Relaxed surfaces of TiMoB2 (Amm2)

Miller indices refer to the conventional cell with roughly a = 3.1 Å, b = 3.2 Å, c = 8.4 Å. A slab's termination, or an adsorbate's site, needn't be the most stable one. Unless it was free, the lattice is the bulk crystal's, which may come from another functional.

A (111) slab (8 B, 4 Mo and 4 Ti atoms), relaxed in RPBE with the first 8 atoms held:
16
Lattice="4.4483 0 0 -1.1461 4.3881 0 0 0 21.9726" pbc="T T F"
B 1.147 1.503 6.192
Mo 3.376 2.101 6.369
Ti 1.154 3.832 6.736
B 0.071 0.182 6.814
B 3.438 0.856 8.251
Mo 1.214 1.562 8.436
Ti 3.438 3.266 8.882
B 1.214 3.991 9.071
B 1.276 0.288 10.409
Mo 3.503 0.998 10.599
Ti 1.272 2.695 11.015
B 3.5 3.438 11.236
Mo 1.333 0.449 12.666
B 2.414 4.141 12.709
Ti 3.58 2.156 13.195
B 1.332 2.847 13.262

A (111) slab (8 B, 4 Mo and 4 Ti atoms), relaxed in RPBE with the first 8 atoms held:
16
Lattice="4.4483 0 0 -1.1461 4.3881 0 0 0 21.9726" pbc="T T F"
B 1.338 2.85 6.205
Ti 3.585 2.157 6.279
Mo 1.335 0.449 6.81
B 2.42 4.145 6.764
B 3.506 3.428 8.251
Ti 1.282 2.702 8.44
Mo 3.506 0.999 8.886
B 1.282 0.293 9.071
B 1.223 4.002 10.413
Ti 3.438 3.265 10.626
Mo 1.224 1.57 11.009
B 3.448 0.866 11.222
B 0.08 0.199 12.663
Ti 1.162 3.843 12.739
Mo 3.382 2.111 13.103
B 1.161 1.513 13.27

A (111) slab with O added as an adsorbate (24 B, 12 Mo, 1 O and 12 Ti atoms), relaxed in RPBE with the first 24 atoms held:
49
Lattice="-5.5944 4.3881 0 -7.7504 -4.3881 0 0 0 21.9726" pbc="T T F"
B -6.603 -2.885 6.192
B -7.749 1.503 6.192
B -3.301 1.503 6.192
Mo -8.823 -2.287 6.369
Mo -4.375 -2.287 6.369
Mo -5.521 2.101 6.369
Ti -11.044 -0.557 6.736
Ti -6.596 -0.557 6.736
Ti -2.148 -0.557 6.736
B -7.68 -4.206 6.814
B -8.826 0.182 6.814
B -4.378 0.182 6.814
B -8.76 -3.532 8.251
B -9.906 0.856 8.251
B -5.458 0.856 8.251
Mo -6.536 -2.826 8.436
Mo -7.682 1.562 8.436
Mo -3.234 1.562 8.436
Ti -8.76 -1.123 8.882
Ti -4.312 -1.123 8.882
Ti -5.458 3.266 8.882
B -10.985 -0.397 9.071
B -6.536 -0.397 9.071
B -2.088 -0.397 9.071
B -12.064 0.285 10.414
B -7.628 0.291 10.407
B -3.167 0.291 10.403
Mo -8.685 -3.393 10.605
Mo -9.846 1 10.597
Mo -5.395 1.001 10.6
Ti -10.914 -1.692 11.014
Ti -6.477 -1.679 11.03
Ti -7.628 2.702 11.015
B -8.693 -0.954 11.243
B -4.248 -0.946 11.23
B -5.392 3.422 11.221
B -5.295 -0.186 12.642
B -9.753 -0.284 12.679
B -0.884 -0.256 12.7
Mo -12.004 0.409 12.673
Mo -7.571 0.487 12.67
Mo -3.098 0.456 12.662
Ti -8.597 -2.247 13.214
Ti -4.202 -2.219 13.208
Ti -5.294 2.172 13.189
B -10.823 -1.592 13.262
B -7.552 2.823 13.265
B -6.395 -1.346 13.403
O -6.023 -2.42 14.249

A (111) slab with O added as an adsorbate (24 B, 12 Mo, 1 O and 12 Ti atoms), relaxed in RPBE with the first 24 atoms held:
49
Lattice="-5.5944 4.3881 0 -7.7504 -4.3881 0 0 0 21.9726" pbc="T T F"
B -10.861 -1.539 6.205
B -6.412 -1.539 6.205
B -7.558 2.85 6.205
Ti -8.614 -2.231 6.279
Ti -4.166 -2.231 6.279
Ti -5.312 2.157 6.279
B -9.779 -0.244 6.764
B -5.331 -0.244 6.764
B -0.882 -0.244 6.764
Mo -12.01 0.449 6.81
Mo -7.562 0.449 6.81
Mo -3.113 0.449 6.81
B -8.692 -0.961 8.251
B -4.244 -0.961 8.251
B -5.39 3.428 8.251
Ti -10.916 -1.686 8.44
Ti -6.468 -1.686 8.44
Ti -7.614 2.702 8.44
Mo -8.692 -3.389 8.886
Mo -9.838 0.999 8.886
Mo -5.39 0.999 8.886
B -12.063 0.293 9.071
B -7.614 0.293 9.071
B -3.166 0.293 9.071
B -10.979 -0.387 10.407
B -6.525 -0.388 10.405
B -2.082 -0.384 10.427
Ti -8.758 -1.12 10.624
Ti -4.308 -1.123 10.632
Ti -5.459 3.265 10.628
Mo -6.533 -2.823 11.002
Mo -7.672 1.563 11.018
Mo -3.227 1.579 11.003
B -8.753 -3.521 11.219
B -9.9 0.867 11.213
B -5.448 0.867 11.215
B -7.666 -4.191 12.649
B -4.377 0.229 12.611
Ti -6.571 -0.562 12.726
Ti -11.034 -0.523 12.734
B -8.827 0.143 12.662
Ti -2.161 -0.512 12.796
Mo -8.812 -2.274 13.095
Mo -4.373 -2.306 13.107
Mo -5.47 2.118 13.107
B -6.576 -2.85 13.263
B -3.312 1.562 13.253
B -7.711 1.349 13.386
O -8.079 2.455 14.217
